Relaxed structures from a DFT study of Ga on Si's site at the C core of the basal 30° Shockley partial in SiC (P63mc)

They can include metastable forms and reference structures, such as a clean host or a free molecule. Learned potentials proposed many of the starting structures, and made any amorphous part.

The defect in the dipole's cell (C448GaSi447, charge -1), relaxed in r2SCAN:
896
Lattice="19.1785 -20.1684 -0.681 18.2296 20.1684 0.7312 0 0 12.3107" pbc="T T T"
Si 11.868 0.248 0.04
Si 20.817 -2.199 0.131
C 15.411 -0.332 0.09
C 17.269 -17.957 0.192
Si 20.834 -17.332 0.197
C 20.885 -15.441 0.25
C 20.898 -5.354 0.242
Si 19.105 -4.728 0.228
C 19.054 -2.835 0.157
C 24.433 -2.8 0.184
Si 15.491 -2.219 0.195
Si 26.208 -2.137 0.196
C 15.551 -15.435 0.286
Si 19.113 -14.809 0.26
C 19.14 -12.914 0.291
C 24.5 -12.925 0.314
Si 15.584 -12.289 0.325
Si 20.925 -12.289 0.292
C 15.593 -10.406 0.326
C 20.932 -10.398 0.303
Si 17.369 -9.773 0.302
Si 22.713 -9.762 0.323
C 17.363 -7.882 0.285
C 22.706 -7.86 0.317
Si 15.583 -7.262 0.299
Si 20.918 -7.244 0.283
C 15.566 -5.382 0.273
Si 13.784 -4.761 0.317
Si 24.473 -4.696 0.277
C 13.75 -2.882 0.288
C 13.805 -12.905 0.365
C 10.257 -10.393 0.429
C 26.287 -10.402 0.384
Si 12.037 -9.775 0.377
Si 28.071 -9.768 0.45
C 12.033 -7.896 0.358
Si 10.253 -7.286 0.421
Si 26.285 -7.211 0.392
C 10.248 -5.419 0.428
C 26.281 -5.298 0.358
Si 10.251 -2.322 0.356
C 28.066 -7.854 0.476
Si 8.479 -4.785 0.501
Si 29.895 -4.698 0.543
C 8.483 -2.911 0.544
C 31.673 -5.35 0.596
C 29.94 -2.801 0.604
Si 8.661 0.242 0.609
C 3.217 -2.845 0.67
Si 4.998 -2.22 0.655
Si 31.754 -2.192 0.69
C 5.062 -0.326 0.759
C 31.88 -0.297 0.837
Si 3.32 0.314 0.783
Si 35.421 0.321 0.839
Si 30.142 0.344 0.91
C 3.421 2.204 0.875
Si 7.051 2.787 0.939
C 8.844 2.115 0.99
C 30.202 2.242 1.026
Si 33.739 2.845 0.962
C 7.088 4.687 0.995
Si 5.304 5.338 0.964
Si 7.112 7.86 1.04
Si 28.48 2.971 1.142
Si 10.698 5.294 1.117
Si 32.017 5.374 1.07
C 10.69 7.213 1.122
C 28.49 4.826 1.163
Si 26.709 5.42 1.241
C 26.708 7.296 1.232
Si 12.472 7.853 1.203
Si 28.487 7.904 1.174
C 12.464 9.756 1.214
Si 24.926 10.399 1.23
C 24.928 12.278 1.227
Si 12.472 12.923 1.247
C 24.999 2.252 1.315
Si 12.519 2.778 1.337
C 12.497 4.683 1.252
C 23.182 4.753 1.321
Si 16.075 5.346 1.322
Si 21.403 5.372 1.341
C 16.053 7.246 1.28
C 21.384 7.264 1.308
Si 17.827 7.875 1.302
Si 23.153 7.896 1.284
C 17.818 9.765 1.292
C 23.149 9.775 1.267
Si 14.248 10.389 1.26
Si 19.596 10.399 1.293
C 14.253 12.292 1.282
C 19.604 12.292 1.301
Si 17.828 12.915 1.309
Si 23.159 12.909 1.273
C 17.853 14.805 1.341
C 23.173 14.791 1.305
Si 16.082 15.438 1.339
Si 21.411 15.432 1.34
Si 25.074 0.352 1.436
C 14.339 2.186 1.415
C 19.708 2.216 1.425
Si 17.915 2.835 1.422
Si 23.223 2.864 1.37
C 17.866 4.726 1.355
C 16.132 17.334 1.401
Si 17.923 17.964 1.419
C 23.345 -0.297 1.525
Si 19.81 0.32 1.533
C 18.001 19.859 1.497
C 18.068 -0.322 1.573
Si 14.449 0.291 1.592
C 19.929 -17.959 1.722
Si 18.166 -17.329 1.74
C 16.4 -2.85 1.732
C 21.732 -2.823 1.693
Si 18.152 -2.21 1.685
Si 23.501 -2.181 1.688
C 12.661 -0.357 1.699
C 18.214 -15.44 1.794
Si 16.446 -14.806 1.824
Si 21.792 -14.815 1.798
C 21.818 -12.915 1.829
Si 18.251 -12.29 1.835
C 18.26 -10.403 1.84
Si 20.038 -9.768 1.838
C 14.695 -7.885 1.848
C 20.031 -7.872 1.824
Si 18.248 -7.253 1.816
C 18.228 -5.367 1.78
C 23.582 -5.334 1.819
Si 16.442 -4.74 1.793
Si 21.782 -4.718 1.774
C 27.207 -2.721 1.816
Si 12.831 -2.237 1.81
C 16.47 -12.914 1.855
Si 12.923 -12.276 1.915
Si 23.606 -12.294 1.85
C 12.928 -10.4 1.908
C 23.609 -10.395 1.868
Si 14.702 -9.773 1.868
Si 25.394 -9.76 1.913
C 25.388 -7.847 1.919
Si 12.913 -7.269 1.886
Si 23.597 -7.23 1.86
C 12.895 -5.388 1.871
Si 27.191 -4.654 1.903
Si 9.364 -9.775 1.977
C 9.362 -7.902 1.966
Si 7.59 -7.276 2.026
Si 28.965 -7.223 2.033
Si 11.115 -4.761 1.95
C 11.07 -2.843 1.965
C 7.597 -5.403 2.051
C 28.976 -5.317 2.051
Si 5.839 -4.749 2.109
Si 7.665 -2.259 2.124
Si 29.052 -2.159 2.144
Si 32.582 -4.722 2.16
C 5.873 -2.857 2.169
C 32.632 -2.825 2.228
Si 2.348 -2.208 2.219
C 7.815 -0.367 2.21
Si 34.432 -2.201 2.267
C 2.415 -0.313 2.299
Si 0.665 0.319 2.319
Si 6.022 0.287 2.285
Si 27.636 0.55 2.347
C 34.52 -0.306 2.367
Si 32.762 0.329 2.403
C 6.122 2.176 2.446
Si 4.344 2.82 2.431
C 29.274 -0.293 2.455
C 32.845 2.219 2.496
C 4.393 4.714 2.488
Si 9.781 2.724 2.616
Si 31.092 2.861 2.566
C 9.79 4.647 2.623
C 31.125 4.749 2.615
Si 8.002 5.308 2.558
C 8.007 7.223 2.584
C 27.62 2.368 2.705
Si 29.37 5.418 2.695
C 29.376 7.294 2.704
Si 9.793 7.849 2.651
C 9.786 9.757 2.678
Si 11.569 10.393 2.744
Si 25.851 2.917 2.824
C 25.827 4.79 2.798
Si 13.393 5.326 2.792
Si 24.053 5.396 2.844
C 13.375 7.232 2.756
C 18.721 7.255 2.848
C 24.043 7.281 2.821
Si 15.154 7.864 2.807
Si 20.493 7.884 2.845
Si 25.817 7.903 2.778
C 15.144 9.76 2.805
C 20.486 9.77 2.83
C 25.815 9.775 2.761
Si 16.925 10.394 2.828
Si 22.262 10.402 2.811
C 11.569 12.302 2.771
C 16.932 12.291 2.843
C 22.268 12.29 2.814
Si 15.153 12.915 2.83
Si 20.496 12.915 2.841
C 11.606 2.135 2.886
C 22.358 2.23 2.929
Si 15.236 2.82 2.942
Si 20.576 2.847 2.95
C 15.191 4.713 2.861
C 20.528 4.736 2.891
Si 18.744 5.36 2.887
C 15.178 14.808 2.863
C 20.516 14.801 2.873
Si 18.75 15.436 2.89
C 18.794 17.33 2.948
C 26.055 -0.247 2.99
Si 22.448 0.335 3.045
C 17.039 2.205 2.97
C 15.41 -0.337 3.124
C 20.706 -0.311 3.091
Si 17.152 0.308 3.083
C 19.055 -2.835 3.238
Si 20.816 -2.199 3.212
C 17.269 -17.957 3.27
Si 20.836 -17.333 3.272
C 20.886 -15.442 3.327
Si 19.113 -14.809 3.337
C 15.565 -5.38 3.347
C 20.898 -5.354 3.321
Si 19.105 -4.729 3.307
C 13.747 -2.873 3.334
C 24.449 -2.787 3.261
Si 15.494 -2.224 3.256
Si 26.236 -2.117 3.28
Si 11.796 0.249 3.287
C 15.552 -15.435 3.363
C 13.806 -12.905 3.443
C 19.14 -12.914 3.369
C 24.499 -12.922 3.391
Si 15.585 -12.289 3.402
Si 20.925 -12.29 3.369
C 15.593 -10.406 3.401
C 20.932 -10.398 3.38
Si 17.369 -9.773 3.379
Si 22.714 -9.763 3.401
C 12.033 -7.897 3.436
C 17.363 -7.881 3.361
C 22.706 -7.862 3.395
Si 15.583 -7.262 3.377
Si 20.918 -7.244 3.362
C 26.283 -5.298 3.434
Si 13.784 -4.76 3.386
Si 24.479 -4.689 3.355
C 10.256 -10.392 3.508
C 26.287 -10.402 3.461
Si 12.036 -9.776 3.454
Si 28.071 -9.767 3.527
Si 10.253 -7.287 3.49
Si 26.285 -7.211 3.468
C 10.248 -5.42 3.499
C 28.067 -7.854 3.553
Si 8.478 -4.79 3.59
Si 29.894 -4.7 3.626
Si 10.232 -2.317 3.606
C 31.673 -5.35 3.675
C 8.474 -2.918 3.653
C 3.219 -2.844 3.741
C 29.936 -2.803 3.694
Si 5.001 -2.22 3.725
Si 31.749 -2.187 3.775
C 5.079 -0.326 3.8
Si 3.329 0.312 3.839
Si 8.594 0.261 3.849
C 31.86 -0.293 3.933
Si 35.422 0.321 3.917
C 3.426 2.203 3.95
Si 30.102 0.352 4.006
Si 7.038 2.802 4.024
Si 33.739 2.846 4.039
Si 5.3 5.343 4.043
C 8.811 2.139 4.084
C 30.205 2.24 4.11
C 7.081 4.697 4.075
Si 32.018 5.374 4.147
Si 7.112 7.86 4.117
C 10.218 -0.507 4.16
Si 28.474 2.927 4.229
C 28.486 4.802 4.245
Si 10.7 5.296 4.193
C 10.69 7.215 4.198
C 12.503 4.691 4.322
Si 26.712 5.414 4.319
C 26.709 7.293 4.31
Si 12.473 7.854 4.279
Si 28.486 7.906 4.252
C 12.464 9.756 4.291
C 23.15 9.776 4.344
Si 14.248 10.39 4.338
Si 24.927 10.4 4.307
C 24.929 12.28 4.303
Si 12.472 12.923 4.325
Si 23.159 12.91 4.348
C 24.999 2.261 4.389
Si 12.536 2.793 4.416
Si 23.224 2.866 4.446
C 17.865 4.725 4.433
C 23.182 4.754 4.398
Si 16.074 5.346 4.401
Si 21.403 5.373 4.418
C 16.052 7.246 4.358
C 21.384 7.265 4.386
Si 17.827 7.875 4.38
Si 23.153 7.896 4.362
C 17.818 9.765 4.369
Si 19.596 10.398 4.37
C 14.253 12.292 4.359
C 19.604 12.292 4.379
Si 17.828 12.915 4.387
C 17.853 14.805 4.419
C 23.174 14.792 4.378
Si 16.082 15.438 4.417
Si 21.411 15.432 4.415
Si 25.113 0.37 4.497
C 14.359 2.191 4.486
C 19.706 2.215 4.504
Si 17.913 2.834 4.501
C 16.133 17.334 4.478
Si 17.923 17.964 4.497
C 18.05 -0.321 4.649
C 23.365 -0.289 4.586
Si 19.8 0.319 4.61
C 18.001 19.859 4.577
C 12.851 -0.369 4.726
Si 14.54 0.293 4.653
C 19.932 -17.96 4.799
Si 18.167 -17.33 4.817
C 16.389 -2.846 4.808
C 21.736 -2.82 4.769
Si 18.145 -2.209 4.762
Si 23.506 -2.174 4.761
C 18.215 -15.44 4.872
Si 16.446 -14.806 4.902
Si 21.789 -14.811 4.876
C 16.47 -12.913 4.933
C 21.816 -12.913 4.906
Si 18.251 -12.29 4.913
Si 23.606 -12.293 4.929
C 18.259 -10.403 4.918
C 23.609 -10.395 4.947
Si 14.707 -9.778 4.945
Si 20.038 -9.768 4.916
C 14.706 -7.897 4.925
C 20.03 -7.872 4.902
Si 18.246 -7.253 4.894
Si 23.598 -7.23 4.936
C 12.928 -5.424 4.945
C 18.224 -5.366 4.858
C 23.584 -5.334 4.893
Si 16.437 -4.738 4.871
Si 21.784 -4.716 4.851
C 27.198 -2.731 4.897
Si 12.88 -2.261 4.882
Si 12.924 -12.275 4.992
C 12.928 -10.399 4.986
Si 25.394 -9.758 4.99
C 9.365 -7.892 5.045
C 25.388 -7.845 4.996
Si 12.929 -7.287 4.962
Si 11.156 -4.836 5.024
Si 27.189 -4.657 4.981
C 11.17 -3.008 5.03
Si 9.366 -9.771 5.056
Si 7.589 -7.277 5.105
Si 28.965 -7.225 5.111
C 7.59 -5.406 5.13
C 28.973 -5.32 5.129
Si 5.831 -4.755 5.188
Si 32.583 -4.723 5.237
C 5.844 -2.869 5.248
Si 7.606 -2.249 5.207
Si 29.022 -2.148 5.223
C 32.637 -2.828 5.304
Si 2.356 -2.208 5.297
Si 34.434 -2.201 5.344
C 7.617 -0.356 5.307
C 2.437 -0.313 5.374
C 34.526 -0.306 5.442
Si 0.675 0.318 5.396
Si 5.932 0.304 5.375
C 29.162 -0.263 5.516
Si 32.774 0.33 5.472
C 6.099 2.191 5.526
Si 4.335 2.832 5.511
C 32.848 2.22 5.574
Si 31.096 2.863 5.641
C 4.386 4.722 5.566
Si 8.004 5.31 5.636
Si 9.805 2.737 5.686
C 9.796 4.656 5.699
C 31.126 4.751 5.692
C 8.007 7.225 5.662
Si 9.793 7.851 5.728
C 27.591 2.372 5.778
Si 29.371 5.42 5.764
C 13.375 7.237 5.832
C 29.377 7.295 5.779
C 9.786 9.759 5.755
C 25.816 9.778 5.838
Si 11.569 10.393 5.821
C 11.569 12.302 5.849
C 10.251 -0.51 5.899
C 11.641 2.155 5.942
Si 25.837 2.928 5.899
C 15.189 4.715 5.941
C 25.822 4.797 5.877
Si 13.392 5.333 5.872
Si 24.05 5.4 5.922
C 18.721 7.255 5.926
C 24.042 7.284 5.899
Si 15.154 7.866 5.885
Si 20.493 7.884 5.923
Si 25.817 7.904 5.855
C 15.144 9.761 5.883
C 20.486 9.77 5.908
Si 16.925 10.394 5.906
Si 22.262 10.403 5.888
C 16.932 12.291 5.92
C 22.268 12.291 5.891
Si 15.153 12.915 5.908
Si 20.497 12.916 5.918
C 15.179 14.807 5.94
C 25.949 -0.285 6.046
C 22.361 2.23 6.006
Si 15.231 2.821 6.027
Si 20.577 2.846 6.027
C 20.528 4.736 5.969
Si 18.744 5.359 5.964
C 20.518 14.803 5.95
Si 18.751 15.437 5.967
C 18.798 17.331 6.025
Si 22.457 0.335 6.113
Si 27.59 0.554 6.142
C 17.037 2.207 6.052
C 15.414 -0.33 6.226
C 20.71 -0.311 6.164
Si 11.891 0.256 6.19
Si 17.151 0.31 6.178
C 17.269 -17.957 6.348
C 19.054 -2.834 6.313
C 24.433 -2.8 6.34
Si 15.492 -2.219 6.344
Si 20.817 -2.199 6.287
Si 20.836 -17.333 6.352
C 15.552 -15.435 6.441
C 20.886 -15.442 6.405
Si 19.113 -14.809 6.416
C 19.14 -12.914 6.446
Si 20.925 -12.29 6.447
C 17.363 -7.882 6.44
Si 20.918 -7.243 6.439
C 15.566 -5.381 6.427
C 20.898 -5.353 6.397
Si 19.105 -4.728 6.384
Si 24.473 -4.696 6.433
C 13.751 -2.877 6.425
Si 26.208 -2.137 6.352
C 13.805 -12.905 6.521
C 24.5 -12.924 6.469
Si 15.584 -12.288 6.481
C 15.592 -10.405 6.481
C 20.932 -10.398 6.458
C 26.287 -10.399 6.538
Si 12.036 -9.774 6.533
Si 17.369 -9.772 6.458
Si 22.714 -9.762 6.479
C 12.033 -7.895 6.514
C 22.706 -7.86 6.472
Si 15.583 -7.261 6.455
Si 26.285 -7.211 6.547
C 26.281 -5.298 6.513
Si 13.784 -4.757 6.466
Si 10.256 -2.31 6.505
C 10.257 -10.393 6.585
Si 28.071 -9.767 6.605
C 28.066 -7.853 6.631
Si 10.254 -7.282 6.577
C 10.251 -5.413 6.583
Si 8.482 -4.782 6.657
Si 29.895 -4.699 6.698
C 8.488 -2.906 6.697
C 31.673 -5.35 6.752
C 3.22 -2.844 6.824
C 29.94 -2.801 6.759
Si 5.001 -2.22 6.811
Si 31.754 -2.192 6.845
Si 8.678 0.252 6.758
C 5.074 -0.326 6.911
Si 3.327 0.313 6.937
C 31.88 -0.297 6.993
Si 35.421 0.321 6.994
C 3.424 2.204 7.03
Si 30.142 0.344 7.066
C 8.846 2.123 7.143
Si 7.054 2.789 7.094
Si 33.739 2.845 7.117
Si 5.303 5.339 7.119
C 30.202 2.242 7.181
C 7.087 4.69 7.151
Si 32.017 5.374 7.225
Si 7.11 7.864 7.195
Si 28.48 2.971 7.297
C 28.49 4.826 7.319
Si 10.696 5.303 7.275
C 10.688 7.22 7.276
Si 28.487 7.904 7.329
C 12.5 4.705 7.397
Si 26.709 5.42 7.396
C 16.052 7.247 7.436
C 26.708 7.296 7.388
Si 12.473 7.854 7.357
Si 23.153 7.896 7.44
C 12.465 9.757 7.369
C 17.818 9.766 7.447
C 23.149 9.775 7.422
Si 14.249 10.39 7.416
Si 19.596 10.399 7.448
Si 24.926 10.399 7.385
C 14.254 12.292 7.437
C 24.928 12.278 7.381
Si 12.473 12.923 7.403
Si 23.159 12.909 7.428
C 24.999 2.252 7.47
Si 12.514 2.804 7.5
Si 23.222 2.864 7.526
C 17.865 4.726 7.51
C 23.182 4.753 7.477
Si 16.073 5.347 7.479
Si 21.403 5.372 7.496
C 21.384 7.264 7.464
Si 17.826 7.875 7.458
C 19.604 12.292 7.456
Si 17.828 12.915 7.464
C 17.853 14.805 7.496
C 23.174 14.791 7.459
Si 16.082 15.438 7.495
Si 21.412 15.432 7.495
Si 25.073 0.353 7.592
C 14.339 2.194 7.568
C 19.707 2.216 7.581
Si 17.914 2.835 7.579
C 16.132 17.334 7.556
Si 17.923 17.964 7.574
C 18.061 -0.321 7.728
C 23.344 -0.297 7.681
Si 14.453 0.293 7.734
Si 19.805 0.32 7.688
C 18.001 19.859 7.653
C 21.731 -2.822 7.849
Si 18.148 -2.209 7.84
Si 23.5 -2.181 7.843
C 12.723 -0.373 7.751
C 19.93 -17.959 7.876
Si 18.167 -17.329 7.895
C 18.214 -15.44 7.949
C 18.226 -5.366 7.935
Si 16.44 -4.738 7.948
Si 21.781 -4.717 7.93
C 16.395 -2.847 7.886
Si 16.446 -14.806 7.98
Si 21.793 -14.815 7.953
C 16.471 -12.914 8.011
C 21.818 -12.915 7.984
Si 18.251 -12.29 7.99
Si 23.606 -12.293 8.006
C 18.26 -10.403 7.995
C 23.609 -10.395 8.024
Si 14.702 -9.771 8.023
Si 20.038 -9.767 7.994
C 14.695 -7.882 8.003
C 20.031 -7.872 7.98
Si 12.913 -7.263 8.04
Si 18.247 -7.252 7.972
Si 23.597 -7.229 8.016
C 12.894 -5.381 8.023
C 23.582 -5.334 7.974
C 27.207 -2.721 7.971
Si 12.834 -2.216 7.952
Si 12.924 -12.275 8.07
C 12.928 -10.4 8.063
Si 9.365 -9.774 8.132
Si 25.393 -9.759 8.068
C 9.362 -7.901 8.12
C 25.388 -7.846 8.075
Si 11.115 -4.746 8.107
Si 27.191 -4.654 8.059
C 11.067 -2.821 8.121
Si 7.59 -7.277 8.18
Si 28.966 -7.223 8.188
C 7.597 -5.405 8.203
C 28.976 -5.317 8.206
Si 5.841 -4.749 8.264
Si 32.582 -4.722 8.315
C 5.876 -2.856 8.323
Si 7.671 -2.26 8.283
Si 29.052 -2.159 8.299
C 32.632 -2.825 8.383
Si 2.349 -2.208 8.374
Si 34.432 -2.201 8.423
C 7.832 -0.368 8.363
Si 6.033 0.287 8.44
C 2.418 -0.313 8.452
C 34.52 -0.306 8.522
Si 0.667 0.319 8.473
Si 27.635 0.55 8.503
C 29.274 -0.293 8.61
Si 32.762 0.329 8.558
C 6.125 2.177 8.601
Si 4.346 2.82 8.586
C 4.393 4.715 8.643
C 32.845 2.219 8.651
Si 31.092 2.861 8.722
Si 7.997 5.319 8.714
C 8.002 7.232 8.739
Si 9.788 2.748 8.773
C 9.776 4.67 8.777
C 31.125 4.749 8.77
Si 9.791 7.852 8.807
C 9.786 9.759 8.834
C 27.62 2.368 8.86
Si 13.391 5.331 8.95
Si 29.37 5.418 8.85
C 13.375 7.236 8.912
C 29.376 7.294 8.86
Si 25.817 7.903 8.933
C 25.815 9.776 8.916
Si 11.569 10.393 8.899
C 11.569 12.302 8.927
C 11.587 2.247 9.016
Si 25.851 2.918 8.98
C 15.189 4.714 9.018
C 20.527 4.736 9.047
C 25.827 4.79 8.953
Si 18.743 5.359 9.042
Si 24.053 5.397 9
C 18.721 7.255 9.004
C 24.043 7.281 8.976
Si 15.153 7.866 8.963
Si 20.492 7.884 9
C 15.144 9.761 8.961
C 20.486 9.77 8.985
Si 16.925 10.394 8.984
Si 22.262 10.402 8.966
C 16.932 12.292 8.998
C 22.268 12.29 8.969
Si 15.153 12.915 8.986
Si 20.496 12.915 8.996
C 15.178 14.808 9.018
C 20.517 14.802 9.028
Si 18.75 15.436 9.045
C 26.055 -0.247 9.145
C 17.037 2.206 9.127
C 22.357 2.23 9.084
Si 15.23 2.817 9.099
Si 20.575 2.847 9.106
C 18.795 17.33 9.103
C 20.701 -0.311 9.246
Si 17.142 0.309 9.242
Si 22.445 0.335 9.2
C 15.401 -0.334 9.283
C 17.269 -17.957 9.425
Si 20.836 -17.333 9.427
C 19.051 -2.834 9.393
C 24.449 -2.787 9.416
Si 15.485 -2.219 9.412
Si 20.813 -2.199 9.367
Si 26.236 -2.118 9.435
Ga 11.755 0.25 9.42
C 15.552 -15.435 9.518
C 20.886 -15.442 9.482
Si 19.113 -14.809 9.493
C 19.14 -12.914 9.524
C 24.497 -12.921 9.547
Si 20.925 -12.29 9.524
C 20.932 -10.398 9.535
Si 17.369 -9.772 9.535
C 17.362 -7.88 9.516
Si 15.582 -7.259 9.532
Si 20.918 -7.244 9.517
C 15.563 -5.378 9.502
C 20.896 -5.354 9.476
Si 13.781 -4.751 9.54
Si 19.103 -4.728 9.463
Si 24.479 -4.689 9.51
C 13.742 -2.867 9.487
C 13.806 -12.905 9.598
Si 15.585 -12.288 9.557
C 15.593 -10.405 9.556
C 26.287 -10.4 9.617
Si 12.037 -9.774 9.609
Si 22.713 -9.763 9.556
C 12.034 -7.895 9.591
C 22.705 -7.862 9.55
Si 10.254 -7.285 9.644
Si 26.285 -7.211 9.623
C 26.283 -5.298 9.589
C 10.256 -10.391 9.662
Si 28.071 -9.767 9.683
C 28.067 -7.853 9.709
C 10.248 -5.418 9.652
Si 8.475 -4.794 9.744
C 31.673 -5.35 9.83
Si 29.894 -4.7 9.781
C 8.465 -2.933 9.808
C 29.936 -2.803 9.849
Si 10.22 -2.306 9.784
C 3.22 -2.844 9.896
Si 5.002 -2.22 9.88
Si 31.749 -2.187 9.93
C 5.079 -0.325 9.953
Si 3.329 0.312 9.992
Si 8.589 0.26 10.023
C 31.86 -0.293 10.089
Si 35.423 0.321 10.072
C 3.426 2.203 10.105
Si 30.102 0.352 10.161
C 8.81 2.144 10.239
Si 7.04 2.804 10.179
Si 33.739 2.846 10.194
C 7.078 4.7 10.23
Si 5.299 5.344 10.199
C 30.205 2.24 10.265
Si 10.699 5.299 10.347
Si 32.018 5.374 10.302
Si 7.11 7.863 10.273
C 10.142 -0.555 10.413
Si 28.474 2.927 10.384
C 28.486 4.802 10.4
C 10.689 7.218 10.354
Si 12.473 7.853 10.436
Si 28.487 7.907 10.407
C 12.465 9.756 10.447
C 24.999 2.261 10.544
Si 12.518 2.793 10.549
C 12.505 4.701 10.485
Si 26.712 5.415 10.474
C 16.051 7.246 10.514
C 21.384 7.265 10.541
C 26.709 7.294 10.465
Si 17.826 7.874 10.536
Si 23.153 7.896 10.517
C 17.818 9.765 10.525
C 23.15 9.776 10.499
Si 14.248 10.39 10.493
Si 19.596 10.398 10.526
Si 24.927 10.4 10.462
C 14.253 12.292 10.515
C 19.604 12.292 10.534
C 24.929 12.28 10.458
Si 12.472 12.923 10.48
Si 17.828 12.915 10.542
Si 23.16 12.91 10.503
C 23.174 14.792 10.533
C 14.348 2.186 10.641
Si 23.223 2.865 10.601
C 17.863 4.725 10.589
C 23.182 4.753 10.554
Si 16.072 5.345 10.556
Si 21.403 5.372 10.573
C 17.853 14.805 10.574
Si 16.082 15.438 10.572
Si 21.412 15.432 10.57
C 16.133 17.334 10.634
C 23.365 -0.289 10.741
Si 25.113 0.37 10.652
C 19.704 2.215 10.66
Si 17.911 2.833 10.656
Si 17.923 17.964 10.652
C 18.002 19.859 10.731
C 18.044 -0.321 10.808
Si 14.519 0.284 10.821
Si 19.795 0.319 10.767
C 21.735 -2.82 10.924
Si 18.141 -2.209 10.918
Si 23.505 -2.174 10.916
C 19.932 -17.96 10.954
Si 18.167 -17.33 10.973
C 18.215 -15.44 11.027
Si 21.789 -14.81 11.032
Si 18.245 -7.252 11.05
C 18.223 -5.365 11.013
C 23.583 -5.334 11.048
Si 16.435 -4.737 11.026
Si 21.784 -4.716 11.006
C 16.384 -2.844 10.965
C 12.877 -0.414 10.98
Si 16.446 -14.806 11.058
C 16.47 -12.913 11.088
C 21.816 -12.913 11.062
Si 12.924 -12.275 11.147
Si 18.251 -12.29 11.068
Si 23.605 -12.293 11.085
C 12.929 -10.399 11.14
C 18.259 -10.403 11.073
C 23.609 -10.395 11.102
Si 14.707 -9.777 11.1
Si 20.038 -9.768 11.071
Si 25.393 -9.758 11.147
C 14.706 -7.897 11.081
C 20.03 -7.872 11.057
Si 12.93 -7.285 11.117
Si 23.598 -7.229 11.092
C 12.93 -5.423 11.102
Si 27.189 -4.657 11.137
C 27.198 -2.731 11.052
Si 12.88 -2.261 11.052
Si 9.366 -9.771 11.21
C 9.365 -7.893 11.199
C 25.388 -7.845 11.152
Si 11.155 -4.837 11.18
C 11.17 -3.016 11.195
Si 7.588 -7.279 11.26
Si 28.965 -7.225 11.266
C 7.588 -5.411 11.287
C 28.974 -5.321 11.285
Si 5.83 -4.755 11.343
Si 32.584 -4.723 11.392
C 5.841 -2.87 11.405
Si 7.603 -2.247 11.36
Si 29.023 -2.148 11.378
C 32.637 -2.828 11.459
Si 2.355 -2.208 11.452
Si 34.434 -2.201 11.499
C 7.592 -0.353 11.475
C 2.435 -0.313 11.528
Si 5.918 0.307 11.536
C 34.527 -0.306 11.597
Si 0.675 0.318 11.55
Si 32.774 0.33 11.627
C 29.162 -0.262 11.671
C 6.096 2.193 11.682
C 32.848 2.22 11.729
Si 4.333 2.834 11.667
C 4.385 4.723 11.722
Si 9.801 2.732 11.836
Si 31.096 2.863 11.796
C 31.126 4.751 11.847
Si 8.004 5.309 11.79
C 8.007 7.224 11.817
C 27.591 2.372 11.934
C 9.796 4.653 11.854
Si 29.371 5.42 11.919
C 29.377 7.295 11.934
Si 9.793 7.849 11.884
C 9.786 9.758 11.912
C 25.822 4.797 12.033
Si 13.391 5.327 12.029
C 13.375 7.234 11.993
Si 15.153 7.865 12.041
Si 25.817 7.904 12.01
C 15.144 9.76 12.038
C 25.816 9.778 11.993
Si 11.569 10.393 11.977
Si 22.263 10.403 12.044
C 11.569 12.302 12.005
C 22.269 12.291 12.046
C 10.226 -0.527 12.091
C 11.634 2.148 12.096
Si 25.837 2.928 12.054
C 15.188 4.712 12.099
C 20.528 4.736 12.124
Si 18.744 5.359 12.119
Si 24.05 5.4 12.077
C 18.721 7.255 12.081
C 24.042 7.284 12.054
Si 20.493 7.884 12.078
C 20.486 9.77 12.063
Si 16.925 10.394 12.061
C 16.932 12.291 12.076
Si 15.153 12.915 12.063
Si 20.497 12.916 12.074
C 15.179 14.807 12.095
C 20.518 14.802 12.105
Si 18.751 15.437 12.122
C 25.949 -0.285 12.201
C 17.035 2.206 12.208
C 22.361 2.23 12.161
Si 15.226 2.816 12.174
Si 20.577 2.846 12.182
C 18.798 17.331 12.181
C 20.71 -0.311 12.318
Si 17.148 0.309 12.341
Si 22.458 0.335 12.267
Si 27.59 0.554 12.297
